Relaxed structures: amorphous Fe43Co34B15Ta8

A learned potential made each cell by melting and quenching, and DFT then relaxed it at 0 K.

A cell of the glass, with its volume free (B15Co33Fe42Ta8), relaxed in r2SCAN:
98
Lattice="10.2687 0 0 0 10.2687 0 0 0 10.2687" pbc="T T T"
B 9.603 0.456 0.119
Fe 3.309 2.021 0.076
Fe 1.793 5.43 0.244
Co 7.644 0.938 0.34
Co 0.661 9.137 0.409
B 5.042 3.254 0.796
B 7.294 7.56 0.755
Co 6.071 9.324 0.978
Fe 7.365 3.317 1.102
Fe 1.417 3.289 1.221
Fe 5.408 6.756 1.231
Co 9.486 2.247 1.335
B 8.974 7.344 1.292
Fe 3.703 4.689 1.37
Fe 3.029 7.693 1.448
Co 5.357 1.43 1.476
Fe 1.164 0.896 1.585
Co 0.795 7.083 1.577
Fe 3.351 10.123 1.722
Fe 9.81 5.07 1.838
Co 9.06 9.732 1.921
Fe 7.468 5.636 1.997
B 1.834 5.149 2.312
Co 3.217 2.295 2.371
Fe 5.59 4.038 2.756
Ta 7.335 1.049 2.93
B 4.771 7.75 2.894
Fe 0.974 9.031 2.934
Ta 7.129 8.146 2.993
Co 3.68 6.088 3.236
Co 5.056 9.7 3.233
B 5.734 6.241 3.28
Co 0.67 3.536 3.38
Co 9.384 7.154 3.361
Fe 9.848 1.273 3.538
Co 8.38 3.453 3.592
Fe 4.754 1.524 3.923
Co 1.242 6.161 3.875
Co 3.039 8.436 3.892
Ta 3.044 3.867 4.207
B 9.647 4.975 4.206
Ta 2.067 0.973 4.282
Fe 7.508 5.672 4.363
Fe 9.089 9.412 4.426
Co 5.195 7.622 4.954
Fe 6.547 9.918 5.044
Ta 6.309 3.087 5.099
Fe 5.073 5.279 5.135
Co 0.098 2.51 5.475
Co 7.762 7.864 5.517
Fe 1.331 8.775 5.486
Fe 8.202 1.491 5.562
Fe 2.799 6.531 5.632
Fe 9.76 6.565 5.607
Fe 3.994 9.843 5.589
Fe 1.049 4.714 5.811
Fe 4.014 1.957 6.136
B 2.027 2.73 6.135
Co 10.065 0.273 6.174
Ta 8.574 4.298 6.489
B 9.65 8.489 6.453
Co 3.522 4.269 6.639
Co 6.643 6.257 6.582
Co 6.112 0.964 6.849
Fe 1.936 0.529 7.032
Co 5.605 8.637 7.094
B 7.19 2.632 7.246
Fe 7.941 9.467 7.218
Co 0.971 7.199 7.267
Co 5.812 4.181 7.448
Fe 3.059 8.489 7.403
Fe 4.502 6.338 7.522
B 10.212 5.431 7.62
Co 0.559 3.25 7.698
Fe 8.66 7.024 7.767
Fe 4.228 0.329 8.067
Fe 2.783 2.388 8.103
Fe 1.977 5.266 8.18
Ta 8.877 1.422 8.313
B 7.239 5.446 8.297
Fe 0.22 9.324 8.291
Co 7.822 3.634 8.989
Fe 6.432 7.436 9.047
Co 6.422 9.958 8.97
Ta 5.803 2.171 9.157
Fe 3.914 4.134 9.196
Co 2.065 7.653 9.419
Co 0.853 1.605 9.544
B 1.802 3.514 9.488
Fe 10.202 6.773 9.606
Co 4.388 8.617 9.601
Fe 2.462 10.089 9.571
Fe 9.989 4.164 9.709
Co 3.94 6.376 9.727
Fe 8.46 8.836 9.806
Fe 5.949 4.91 10.018
Co 8.129 5.897 10.077
B 4.645 0.299 10.201

A cell of the glass, with its volume free (B15Co35Fe44Ta8), relaxed in r2SCAN:
102
Lattice="10.4027 0 0 0 10.4027 0 0 0 10.4027" pbc="T T T"
Fe 7.477 4.904 0.161
Co 7.242 0.286 0.316
Co 5.194 6.838 0.289
Fe 10.088 4.754 0.549
Fe 1.673 8.823 0.465
B 2.957 6.999 0.675
Fe 4.96 0.734 0.793
Fe 3.423 2.94 0.813
Fe 7.336 7.837 0.792
Ta 0.756 2.388 0.893
Co 6.663 2.555 1.21
Fe 9.916 7.878 1.192
Fe 5.216 4.319 1.28
B 8.634 6.114 1.37
Co 4.021 8.658 1.351
Fe 2.724 0.597 1.475
Fe 1.998 4.864 1.531
Co 8.895 1.427 1.69
B 6.109 9.515 1.69
Co 3.947 6.14 2.216
Fe 8.462 9.552 2.189
Co 6.616 5.778 2.254
Ta 8.489 3.868 2.424
Co 1.692 7.399 2.395
Fe 0.548 10.346 2.438
B 2.466 9.255 2.49
Fe 10.318 5.997 2.756
Fe 5.708 7.764 2.83
Co 4.464 1.994 2.865
B 0.548 3.957 2.853
B 3.827 4.105 2.871
Fe 2.246 2.664 2.964
Fe 8.182 7.171 3.094
Ta 6.887 1.072 3.154
Fe 4.453 9.971 3.359
Co 10.076 2.165 3.519
Co 5.943 3.625 3.547
Fe 10.059 8.437 3.772
Co 2.261 5.149 3.955
Fe 3.325 7.639 4.042
Fe 7.216 9.132 4.145
B 1.211 1.014 4.236
Co 4.858 5.669 4.337
Fe 1.794 9.483 4.413
Co 7.237 5.35 4.475
Fe 10.006 4.553 4.697
Fe 9.487 0.214 4.78
Co 7.897 2.971 4.816
B 5.522 2.051 4.909
Co 3.208 1.116 4.984
Fe 1.307 2.921 5.016
Fe 3.785 3.501 5.028
Fe 1.06 6.828 5.117
Co 5.35 8.002 5.138
Co 8.961 6.803 5.202
B 3.697 9.426 5.449
Co 5.433 0.005 5.567
Fe 7.421 1.013 5.872
Fe 3.455 6.228 6.243
Co 1.044 0.44 6.34
Co 5.828 4.018 6.272
Co 10.294 8.741 6.332
Fe 9.793 2.543 6.42
Co 8.382 4.68 6.379
Co 6.486 6.444 6.419
B 10.202 5.594 6.494
Co 2.325 8.407 6.545
Ta 7.71 8.879 6.549
Co 1.601 4.696 6.589
Fe 4.9 1.869 6.958
Fe 2.282 2.318 7.032
Co 3.321 0.112 7.254
Fe 7.588 2.664 7.447
Fe 8.829 6.764 7.537
Fe 9.277 0.383 7.566
Ta 4.963 8.615 7.561
Fe 3.74 3.96 7.732
Fe 0.846 6.876 7.752
Co 4.813 5.952 8.131
Fe 7.186 4.894 8.29
B 2.495 5.633 8.262
Fe 6.908 0.453 8.363
Co 1.141 9.543 8.432
Co 9.841 4.46 8.466
Fe 0.534 1.849 8.633
B 4.86 0.513 8.777
Co 6.744 7.12 8.865
Fe 3.044 7.577 8.917
Fe 8.315 8.818 9.047
Fe 3.125 1.739 9.19
Ta 5.614 2.83 9.342
Co 1.672 3.905 9.272
B 0.037 8.118 9.473
Co 3.393 9.81 9.629
B 5.64 5.127 9.748
Ta 8.538 2.548 9.792
Co 9.082 6.582 9.76
Co 5.674 9.126 9.892
B 1.641 0.5 10
Fe 3.528 5.23 10.046
Fe 1.234 6.375 10.073
Ta 9.83 10.328 10.327

A cell of the glass, with its volume free (B15Co33Fe42Ta8), relaxed in r2SCAN:
98
Lattice="10.2587 0 0 0 10.2587 0 0 0 10.2587" pbc="T T T"
Ta 7.736 0.256 0.191
Fe 2.397 2.403 0.332
B 4.005 8.485 0.288
Co 6.188 5.082 0.361
Fe 0.327 10.047 0.353
Fe 10.199 2.21 0.485
Fe 0.14 4.64 0.525
Co 2.701 10.234 0.541
Fe 2.453 5.104 0.555
Fe 5.223 10.167 0.554
Co 8.13 3.241 0.685
Fe 7.592 7.409 0.724
Co 10.108 7.134 0.858
B 4.47 5.716 1.296
Co 5.438 7.518 1.441
Co 4.379 3.701 1.598
Co 2.997 7.118 1.611
B 6.408 3.648 1.72
Co 8.43 5.359 1.757
Fe 9.014 9.052 1.875
Co 1.257 1.182 2.125
Fe 3.945 1.481 2.091
Co 6.367 1.669 2.138
Co 1.285 8.839 2.226
Co 8.778 1.218 2.336
Fe 1.972 3.479 2.355
Fe 6.579 9.62 2.451
Co 9.959 3.43 2.606
Fe 0.773 5.872 2.667
Ta 3.888 9.215 2.671
Co 6.085 5.349 2.812
Fe 7.442 7.453 3.108
Co 7.751 3.406 3.194
Fe 3.44 5.238 3.25
Fe 5.454 3.14 3.74
Fe 9.884 8.004 3.845
B 8.232 9.391 3.776
Fe 10.231 0.246 3.858
Co 4.86 7.108 3.889
Fe 2.188 7.386 3.905
B 1.029 2.188 4.007
Fe 8.688 5.618 4.036
Co 2.394 0.492 4.145
Fe 4.873 0.741 4.405
Fe 7.299 1.286 4.357
Fe 3.167 2.717 4.45
Fe 1.229 4.263 4.56
Co 9.342 2.491 4.746
B 6.67 6.171 4.665
Fe 6.344 9.132 4.841
Co 4.994 4.97 5.111
Co 3.797 8.705 5.203
B 9.542 4.482 5.395
Fe 7.248 4.058 5.453
Fe 8.101 7.626 5.511
Fe 0.321 6.425 5.565
Co 8.798 10.087 5.583
Fe 2.812 6.183 5.831
Ta 1.31 9.063 5.753
B 6.609 0.513 6.211
Fe 5.768 7.2 6.337
Fe 3.172 0.614 6.371
Ta 5.222 2.486 6.361
Ta 0.723 1.8 6.556
B 9.069 3.459 6.635
Fe 2.852 3.638 6.717
Co 0.652 4.521 6.895
Fe 5.097 9.621 6.85
Fe 7.993 1.798 6.977
Fe 8.471 5.562 6.997
Co 9.756 7.977 7.181
B 9.842 10.012 7.239
Co 4.634 5.267 7.314
B 1.46 7.312 7.356
Co 3.568 7.771 7.522
Fe 7.677 9.527 7.559
B 7.757 7.478 7.704
Fe 6.881 3.729 8.197
Fe 1.38 9.834 8.243
Co 2.94 1.717 8.31
Co 2.461 5.682 8.265
Fe 5.821 1.042 8.417
Fe 6.42 6.03 8.489
Fe 9.358 3.486 8.646
Fe 0.111 6.078 8.611
Co 9.446 0.938 8.718
Co 3.797 9.803 8.815
Co 1.456 3.632 8.895
B 1.055 1.522 9.07
B 7.78 2.112 9.107
Ta 5.958 8.438 9.076
Ta 4.232 3.798 9.203
Fe 9.116 8.489 9.32
Co 8.395 5.522 9.64
Co 4.267 6.552 9.688
Ta 1.881 7.848 9.705
B 4.207 1.434 9.952
Co 6.034 2.433 10.239

A cell of the glass, with its volume free (B15Co35Fe44Ta8), relaxed in r2SCAN:
102
Lattice="10.4062 0 0 0 10.4062 0 0 0 10.4062" pbc="T T T"
Fe 7.612 1.332 0.207
Fe 8.658 3.498 0.184
Co 2.081 6.791 0.301
B 8.55 7.87 0.35
Fe 6.403 9.745 0.437
Co 0.192 8.53 0.513
Co 4.109 10.193 0.453
Fe 8.002 5.804 0.589
Fe 4.816 7.89 0.587
Ta 0.955 2.657 0.785
Fe 4.032 4.136 1.143
Co 5.762 5.749 1.286
Fe 8.785 9.651 1.518
Fe 2.345 8.808 1.591
Fe 5.355 1.674 1.756
Co 6.996 7.851 1.823
Fe 7.019 3.752 1.937
Co 1.8 4.772 2.041
Co 0.545 0.381 2.056
Fe 3.504 6.587 2.064
Fe 2.899 0.678 2.259
Fe 9.528 4.616 2.304
Fe 9.195 7.17 2.336
Ta 8.844 1.834 2.411
B 7.499 5.823 2.63
Co 1.039 6.994 2.556
B 0.084 8.876 2.627
Fe 6.912 0.136 2.712
Fe 3.157 2.839 2.885
Ta 4.775 9.234 2.941
B 5.192 3.315 3.137
Co 0.513 2.921 3.327
Fe 5.647 6.874 3.465
B 6.685 2.483 3.634
Fe 4.016 4.997 3.599
B 2.128 5.826 3.821
Co 1.665 9.398 3.808
Fe 4.897 1.347 4.111
Co 6.44 4.712 4.109
Co 9.739 10.268 4.107
Fe 3.183 7.639 4.267
Ta 7.714 8.613 4.332
Fe 1.869 1.389 4.353
Fe 8.663 3.437 4.389
Fe 0.23 5.175 4.601
Fe 8.415 6.048 4.606
Fe 0.005 7.79 4.572
Co 7.552 1.005 4.734
B 5.973 10.096 4.802
Fe 2.244 3.938 4.941
Fe 3.437 10.084 5.135
B 6.516 6.607 5.308
Fe 4.606 3.422 5.372
Co 4.581 5.976 5.573
Fe 5.313 8.358 5.722
Co 0.218 2.609 5.778
Co 6.768 2.918 5.845
B 9.017 0.457 5.94
Fe 2.231 6.246 5.937
Co 0.765 0.341 6.171
Co 1.614 8.499 6.178
B 8.723 2.414 6.31
Fe 5.124 0.656 6.529
Fe 2.924 2.099 6.496
Co 9.025 4.49 6.526
Co 9.484 8.926 6.553
Co 7.214 9.787 6.628
Co 6.394 4.968 6.741
B 7.488 1.315 6.808
Fe 10.284 6.629 6.858
B 2.518 0.073 7.065
Ta 7.563 7.299 7.178
Co 3.577 8.79 7.26
Ta 1.134 4.313 7.362
Fe 3.753 4.726 7.458
Fe 4.807 6.905 7.848
Co 9.277 0.927 7.885
Fe 5.159 2.77 7.899
Fe 7.682 3.014 8.212
Co 1.996 6.683 8.324
Fe 1.397 1.574 8.437
B 3.068 2.916 8.405
Co 5.67 9.037 8.436
Co 3.802 0.647 8.548
Ta 0.742 9.282 8.454
Fe 6.57 0.82 8.558
Co 8.439 5.235 8.646
Co 10.031 3.076 8.844
Co 6.095 5.075 9.022
Co 9.431 7.389 8.966
Fe 8.331 9.461 9.126
B 4.218 3.928 9.405
Fe 3.078 8.579 9.485
Fe 6.763 7.315 9.65
Fe 2.184 4.302 9.722
Co 4.043 5.978 9.825
B 5.367 1.155 10.12
Co 9.904 0.767 10.22
Co 6.025 3.11 10.206
Co 1.822 0.207 10.376
Fe 3.485 2.145 10.362
Ta 0.079 5.544 10.37
